Relaxed structures from a DFT study of Zr on In's site at the antiphase boundary on (110) in InAs (F-43m)

They can include metastable forms and reference structures, such as a clean host or a free molecule. Learned potentials proposed many of the starting structures, and made any amorphous part.

A guest at one site (As64In63Zr, charge +1), relaxed in r2SCAN:
128
Lattice="8.6396 -6.1091 0 8.6396 6.1091 0 0 0 34.6394" pbc="T T T"
In 6.484 -2.761 1.047
In 10.796 -2.761 1.047
As 4.326 -1.235 0.995
As 8.64 -1.233 0.999
As 12.955 -1.235 0.995
As 8.64 4.871 1.019
In 6.475 3.351 1.062
In 10.806 3.351 1.063
In 8.64 -5.798 3.141
In 4.334 0.298 3.129
In 8.64 0.287 3.145
In 12.946 0.298 3.129
As 6.472 -4.295 3.222
As 10.809 -4.295 3.222
As 6.491 1.827 3.239
As 10.79 1.827 3.239
In 6.473 -2.721 5.344
In 10.808 -2.721 5.344
As 4.323 -1.204 5.303
As 8.64 -1.219 5.315
As 12.958 -1.204 5.303
In 6.432 3.336 5.413
In 10.849 3.336 5.413
As 8.64 4.876 5.364
Zr 8.641 -5.733 7.379
As 6.395 -4.351 7.536
As 10.886 -4.35 7.536
As 6.486 1.717 7.547
As 10.795 1.717 7.547
In 4.38 0.085 7.607
In 8.64 0.133 7.588
In 12.901 0.085 7.607
In 8.64 4.486 9.546
As 6.492 -3.27 9.741
As 10.788 -3.27 9.741
In 4.308 -1.703 9.712
In 8.64 -1.665 9.684
In 12.972 -1.703 9.712
As 6.504 2.856 9.714
As 10.776 2.856 9.714
As 4.328 -0.307 11.944
As 8.64 -0.313 11.943
As 12.952 -0.307 11.944
In 2.146 1.18 11.884
In 6.488 1.213 11.864
In 10.792 1.213 11.864
In 15.134 1.18 11.884
As 8.64 5.762 11.888
As 6.482 -3.351 14.009
As 10.798 -3.351 14.009
As 6.477 2.763 14.008
As 10.804 2.763 14.008
In 4.324 -1.826 14.105
In 8.64 -1.828 14.108
In 12.956 -1.826 14.105
In 8.64 4.278 14.082
As 4.321 -0.293 16.243
As 8.64 -0.291 16.243
As 12.959 -0.293 16.243
In 2.159 1.229 16.181
In 6.48 1.233 16.18
In 10.801 1.233 16.18
In 15.121 1.229 16.181
As 8.64 5.813 16.225
As 6.481 -3.347 18.332
As 10.799 -3.347 18.332
As 6.48 2.765 18.332
As 10.8 2.765 18.332
In 4.322 -1.822 18.41
In 8.64 -1.822 18.41
In 12.959 -1.822 18.41
In 8.64 4.288 18.399
In 2.16 1.23 20.483
In 6.481 1.232 20.484
In 10.8 1.232 20.484
In 15.12 1.23 20.483
As 4.321 -0.291 20.567
As 8.64 -0.291 20.568
As 12.959 -0.291 20.567
As 8.64 5.816 20.561
As 6.481 -3.363 22.636
As 10.8 -3.363 22.636
As 6.48 2.747 22.637
As 10.8 2.747 22.637
In 4.321 -1.848 22.723
In 8.64 -1.848 22.723
In 12.959 -1.848 22.723
In 8.64 4.262 22.721
As 4.321 -0.197 24.852
As 8.64 -0.196 24.852
As 12.96 -0.197 24.852
In 2.16 1.378 24.897
In 6.48 1.378 24.898
In 10.8 1.378 24.898
In 15.12 1.378 24.897
As 8.64 5.912 24.853
In 6.481 -2.906 26.974
In 10.8 -2.906 26.974
As 4.321 -1.331 27.026
As 8.64 -1.331 27.026
As 12.96 -1.331 27.026
In 6.48 3.203 26.975
In 10.8 3.203 26.975
As 8.64 4.778 27.028
In 4.321 0.321 29.15
In 12.959 0.321 29.15
In 8.64 -5.79 29.155
As 6.481 -4.274 29.239
As 10.8 -4.274 29.239
In 8.64 0.322 29.15
As 6.481 1.837 29.242
As 10.8 1.837 29.242
As 4.322 -1.235 31.31
As 8.64 -1.233 31.312
As 12.959 -1.235 31.31
As 8.64 4.875 31.322
In 6.482 -2.758 31.388
In 10.799 -2.758 31.388
In 6.48 3.352 31.393
In 10.801 3.352 31.393
In 8.64 -5.814 33.478
As 6.479 -4.294 33.542
As 10.802 -4.294 33.542
In 4.324 0.295 33.463
In 8.64 0.296 33.466
In 12.956 0.295 33.463
As 6.481 1.822 33.55
As 10.799 1.822 33.551

A guest at one site (As64In63Zr, charge +1), relaxed in r2SCAN:
128
Lattice="8.6396 -6.1091 0 8.6396 6.1091 0 0 0 34.6394" pbc="T T T"
In 10.8 -2.748 1.038
As 4.314 -1.225 0.994
As 8.633 -1.239 0.994
As 12.968 -1.239 0.994
As 8.647 4.885 0.994
In 6.469 -2.76 1.057
In 6.492 3.349 1.057
In 10.8 3.35 1.057
In 8.623 -5.822 3.145
In 4.339 0.287 3.145
In 8.648 0.306 3.12
In 12.953 0.306 3.121
As 6.474 -4.285 3.235
As 6.487 1.824 3.235
As 10.8 1.83 3.237
As 10.8 -4.258 3.272
As 8.67 -1.256 5.285
As 12.931 -1.257 5.285
As 4.315 -1.208 5.315
As 8.647 4.902 5.315
In 6.452 -2.755 5.4
Zr 10.801 -2.762 5.421
In 6.51 3.354 5.4
In 10.8 3.368 5.398
As 6.478 -4.398 7.525
As 6.483 1.711 7.526
As 10.8 1.718 7.521
In 8.638 -5.979 7.597
As 10.8 -4.353 7.572
In 4.323 0.13 7.596
In 8.648 0.126 7.597
In 12.953 0.126 7.597
As 6.466 -3.266 9.705
In 4.309 -1.685 9.688
In 8.626 -1.687 9.688
In 12.975 -1.687 9.688
As 6.495 2.843 9.705
As 10.8 2.838 9.704
In 8.652 4.424 9.688
As 10.801 -3.248 9.759
As 4.326 -0.312 11.936
As 8.638 -0.311 11.935
As 12.963 -0.311 11.935
In 2.161 1.192 11.884
In 6.483 1.21 11.861
In 10.8 1.202 11.858
In 15.118 1.21 11.86
As 8.635 5.797 11.936
As 6.481 -3.346 14.005
As 10.8 -3.343 14.011
As 6.48 2.763 14.005
As 10.8 2.762 14
In 4.321 -1.826 14.102
In 8.639 -1.823 14.102
In 12.961 -1.823 14.102
In 8.64 4.283 14.102
As 4.32 -0.29 16.239
As 8.641 -0.288 16.24
As 12.96 -0.288 16.24
In 2.161 1.235 16.181
In 6.48 1.234 16.176
In 10.8 1.236 16.174
In 15.121 1.234 16.176
As 8.641 5.819 16.239
As 6.481 -3.342 18.329
As 10.8 -3.342 18.332
As 6.48 2.767 18.329
As 10.8 2.767 18.329
In 4.321 -1.819 18.406
In 8.641 -1.818 18.406
In 12.96 -1.818 18.406
In 8.64 4.29 18.406
In 2.161 1.234 20.481
In 6.48 1.234 20.48
In 10.8 1.234 20.479
In 15.12 1.234 20.48
As 4.321 -0.289 20.564
As 8.64 -0.288 20.564
As 12.96 -0.288 20.564
As 8.64 5.821 20.564
As 6.481 -3.359 22.633
As 10.8 -3.36 22.635
As 6.48 2.75 22.633
As 10.8 2.75 22.633
In 4.321 -1.845 22.719
In 8.641 -1.844 22.719
In 12.96 -1.844 22.719
In 8.64 4.265 22.719
As 4.321 -0.193 24.849
As 8.641 -0.194 24.849
As 12.96 -0.193 24.849
As 8.64 5.916 24.849
In 2.161 1.381 24.895
In 6.481 1.381 24.893
In 10.8 1.381 24.893
In 15.12 1.381 24.893
In 6.48 -2.903 26.97
In 10.8 -2.904 26.972
As 4.32 -1.328 27.023
As 8.641 -1.328 27.023
As 12.96 -1.328 27.024
In 6.481 3.206 26.97
In 10.8 3.206 26.97
As 8.64 4.781 27.023
In 8.64 -5.785 29.146
In 4.321 0.325 29.145
In 8.641 0.325 29.145
In 12.96 0.325 29.145
As 6.48 -4.27 29.237
As 10.8 -4.27 29.24
As 6.481 1.84 29.237
As 10.8 1.84 29.238
As 4.32 -1.23 31.308
As 8.639 -1.232 31.307
As 12.961 -1.232 31.307
As 8.641 4.879 31.308
In 6.478 -2.754 31.386
In 10.8 -2.752 31.387
In 6.483 3.355 31.386
In 10.8 3.354 31.388
In 8.635 -5.808 33.46
As 6.475 -4.285 33.544
As 10.8 -4.29 33.543
In 4.326 0.301 33.46
In 8.642 0.296 33.46
In 12.958 0.296 33.46
As 6.485 1.824 33.544
As 10.8 1.821 33.546

A guest at one site (As64In63Zr, charge +1), relaxed in r2SCAN:
128
Lattice="8.6396 -6.1091 0 8.6396 6.1091 0 0 0 34.6394" pbc="T T T"
In 6.486 -2.765 1.043
In 10.795 -2.765 1.043
As 4.325 -1.242 0.996
As 8.64 -1.236 1.001
As 12.957 -1.242 0.996
As 8.64 4.899 1.049
In 6.466 3.329 1.071
In 10.815 3.33 1.071
Zr 8.641 -5.8 3.188
As 6.486 -4.303 3.245
As 10.795 -4.303 3.245
In 4.344 0.267 3.152
In 8.64 0.278 3.156
In 12.936 0.267 3.152
As 6.484 1.814 3.242
As 10.796 1.814 3.242
As 4.324 -1.213 5.325
As 8.641 -1.216 5.32
As 12.957 -1.213 5.325
As 8.641 4.868 5.276
In 6.482 -2.728 5.426
In 10.8 -2.728 5.427
In 6.446 3.343 5.411
In 10.835 3.343 5.411
As 6.478 -4.394 7.531
As 10.803 -4.394 7.531
As 6.485 1.721 7.541
As 10.796 1.72 7.542
In 8.641 -5.972 7.594
In 4.326 0.143 7.605
In 8.64 0.136 7.599
In 12.955 0.143 7.605
As 6.485 -3.261 9.708
As 10.797 -3.261 9.708
In 4.329 -1.68 9.683
In 8.641 -1.68 9.681
In 12.952 -1.68 9.683
As 6.476 2.857 9.714
As 10.806 2.857 9.714
In 8.641 4.418 9.678
As 4.323 -0.307 11.933
As 8.641 -0.307 11.932
As 12.958 -0.307 11.933
In 2.163 1.208 11.856
In 6.482 1.209 11.859
In 10.799 1.21 11.859
In 15.118 1.208 11.856
As 8.641 5.804 11.921
As 6.481 -3.343 14
As 10.8 -3.343 14
As 6.48 2.769 14.001
As 10.801 2.769 14.001
In 4.322 -1.82 14.097
In 8.641 -1.82 14.096
In 12.959 -1.82 14.097
In 8.641 4.291 14.089
As 4.321 -0.285 16.237
As 8.64 -0.286 16.236
As 12.96 -0.285 16.236
In 2.161 1.238 16.17
In 6.481 1.239 16.171
In 10.8 1.239 16.171
In 15.12 1.238 16.17
As 8.64 5.823 16.232
As 6.481 -3.34 18.326
As 10.8 -3.34 18.326
As 6.48 2.77 18.327
As 10.801 2.77 18.327
In 4.321 -1.816 18.4
In 8.64 -1.816 18.401
In 12.96 -1.816 18.4
In 8.64 4.294 18.398
In 2.16 1.236 20.474
In 6.481 1.237 20.475
In 10.8 1.237 20.475
In 15.12 1.236 20.474
As 4.321 -0.286 20.562
As 8.64 -0.286 20.562
As 12.96 -0.286 20.561
As 8.64 5.822 20.561
As 6.481 -3.359 22.631
As 10.8 -3.359 22.631
As 6.48 2.751 22.632
As 10.8 2.751 22.632
In 4.321 -1.843 22.713
In 8.64 -1.843 22.714
In 12.96 -1.843 22.713
In 8.64 4.266 22.715
As 4.321 -0.194 24.848
As 8.64 -0.193 24.848
As 12.96 -0.194 24.848
In 2.161 1.381 24.889
In 6.48 1.381 24.889
In 10.8 1.381 24.889
In 15.12 1.38 24.889
As 8.64 5.915 24.851
In 6.481 -2.904 26.966
In 10.799 -2.904 26.966
As 4.321 -1.329 27.022
As 8.64 -1.327 27.023
As 12.959 -1.329 27.022
In 6.48 3.204 26.968
In 10.801 3.204 26.968
As 8.64 4.779 27.026
In 8.64 -5.787 29.148
In 4.323 0.323 29.142
In 8.64 0.323 29.145
In 12.958 0.323 29.142
As 6.48 -4.273 29.235
As 10.801 -4.273 29.234
As 6.481 1.841 29.239
As 10.799 1.841 29.239
As 4.325 -1.233 31.307
As 8.64 -1.235 31.309
As 12.955 -1.232 31.307
As 8.64 4.874 31.317
In 6.482 -2.76 31.382
In 10.799 -2.76 31.382
In 6.476 3.355 31.388
In 10.804 3.355 31.388
In 8.641 -5.808 33.461
As 6.473 -4.299 33.54
As 10.808 -4.299 33.539
In 4.332 0.29 33.464
In 8.64 0.287 33.466
In 12.949 0.29 33.464
As 6.489 1.823 33.546
As 10.792 1.823 33.546

A guest at one site (As64In63Zr, charge +1), relaxed in r2SCAN:
128
Lattice="8.6396 -6.1091 0 8.6396 6.1091 0 0 0 34.6394" pbc="T T T"
As 8.659 -1.26 1.002
As 12.942 -1.26 1.002
As 4.316 -1.238 1.005
As 8.644 4.871 1.005
In 6.456 -2.789 1.078
Zr 10.8 -2.771 1.061
In 6.504 3.32 1.078
In 10.8 3.332 1.078
In 8.625 -5.83 3.163
As 10.8 -4.263 3.222
In 4.336 0.28 3.163
In 8.647 0.29 3.186
In 12.953 0.29 3.186
As 10.8 1.82 3.247
As 6.475 -4.294 3.25
As 6.486 1.815 3.251
As 4.313 -1.21 5.325
As 8.632 -1.225 5.33
As 12.968 -1.226 5.33
As 8.648 4.899 5.325
In 6.467 -2.737 5.418
In 10.8 -2.725 5.443
In 6.494 3.372 5.418
In 10.8 3.371 5.416
As 6.476 -4.383 7.539
As 10.8 -4.394 7.541
As 6.485 1.726 7.539
As 10.8 1.724 7.536
In 8.633 -5.961 7.602
In 4.328 0.148 7.602
In 8.641 0.146 7.602
In 12.959 0.146 7.602
As 6.479 -3.251 9.715
As 10.8 -3.25 9.711
In 4.32 -1.677 9.68
In 8.639 -1.677 9.68
In 12.961 -1.677 9.68
As 6.482 2.858 9.715
As 10.8 2.858 9.712
In 8.64 4.433 9.68
As 4.321 -0.303 11.932
As 8.641 -0.304 11.932
As 12.959 -0.304 11.932
In 2.161 1.211 11.853
In 6.481 1.211 11.855
In 10.8 1.212 11.854
In 15.119 1.211 11.855
As 8.64 5.806 11.932
As 6.48 -3.34 14.001
As 10.8 -3.34 14
As 6.481 2.77 14.001
As 10.8 2.769 14.001
In 4.32 -1.818 14.093
In 8.641 -1.818 14.093
In 12.96 -1.818 14.093
In 8.641 4.291 14.093
As 4.321 -0.284 16.236
As 8.641 -0.284 16.236
As 12.96 -0.284 16.236
In 2.161 1.24 16.167
In 6.481 1.24 16.167
In 10.8 1.24 16.167
In 15.12 1.24 16.167
As 8.64 5.825 16.236
As 6.48 -3.338 18.325
As 10.8 -3.339 18.326
As 6.481 2.771 18.325
As 10.8 2.771 18.325
In 4.32 -1.815 18.397
In 8.641 -1.815 18.397
In 12.96 -1.815 18.397
In 8.641 4.295 18.397
In 2.161 1.237 20.471
In 6.481 1.237 20.47
In 10.8 1.237 20.47
In 15.12 1.237 20.47
As 4.321 -0.285 20.56
As 8.641 -0.286 20.56
As 12.96 -0.286 20.56
As 8.64 5.824 20.56
As 6.48 -3.358 22.629
As 10.8 -3.359 22.631
As 6.481 2.751 22.629
As 10.8 2.751 22.629
In 4.321 -1.843 22.708
In 8.641 -1.843 22.709
In 12.96 -1.843 22.709
In 8.641 4.266 22.709
As 4.321 -0.195 24.846
As 8.641 -0.196 24.846
As 12.96 -0.196 24.847
As 8.64 5.914 24.846
In 2.161 1.377 24.886
In 6.482 1.379 24.883
In 10.8 1.38 24.884
In 15.119 1.379 24.883
In 6.479 -2.906 26.96
In 10.8 -2.906 26.964
As 4.32 -1.329 27.021
As 8.64 -1.332 27.02
As 12.961 -1.332 27.02
In 6.483 3.203 26.96
In 10.8 3.202 26.963
As 8.641 4.78 27.021
In 8.635 -5.786 29.138
In 4.326 0.323 29.138
In 8.642 0.319 29.139
In 12.959 0.319 29.139
As 6.476 -4.271 29.233
As 10.8 -4.276 29.236
As 6.485 1.839 29.233
As 10.8 1.836 29.235
As 4.315 -1.234 31.302
As 8.634 -1.24 31.306
As 12.967 -1.24 31.306
As 8.646 4.875 31.302
In 6.473 -2.763 31.383
In 10.8 -2.751 31.371
In 6.488 3.346 31.383
In 10.8 3.343 31.387
In 8.616 -5.842 33.469
As 6.476 -4.292 33.546
In 4.345 0.268 33.469
In 8.645 0.296 33.452
In 12.956 0.296 33.452
As 6.485 1.817 33.546
As 10.8 -4.288 33.571
As 10.8 1.82 33.551
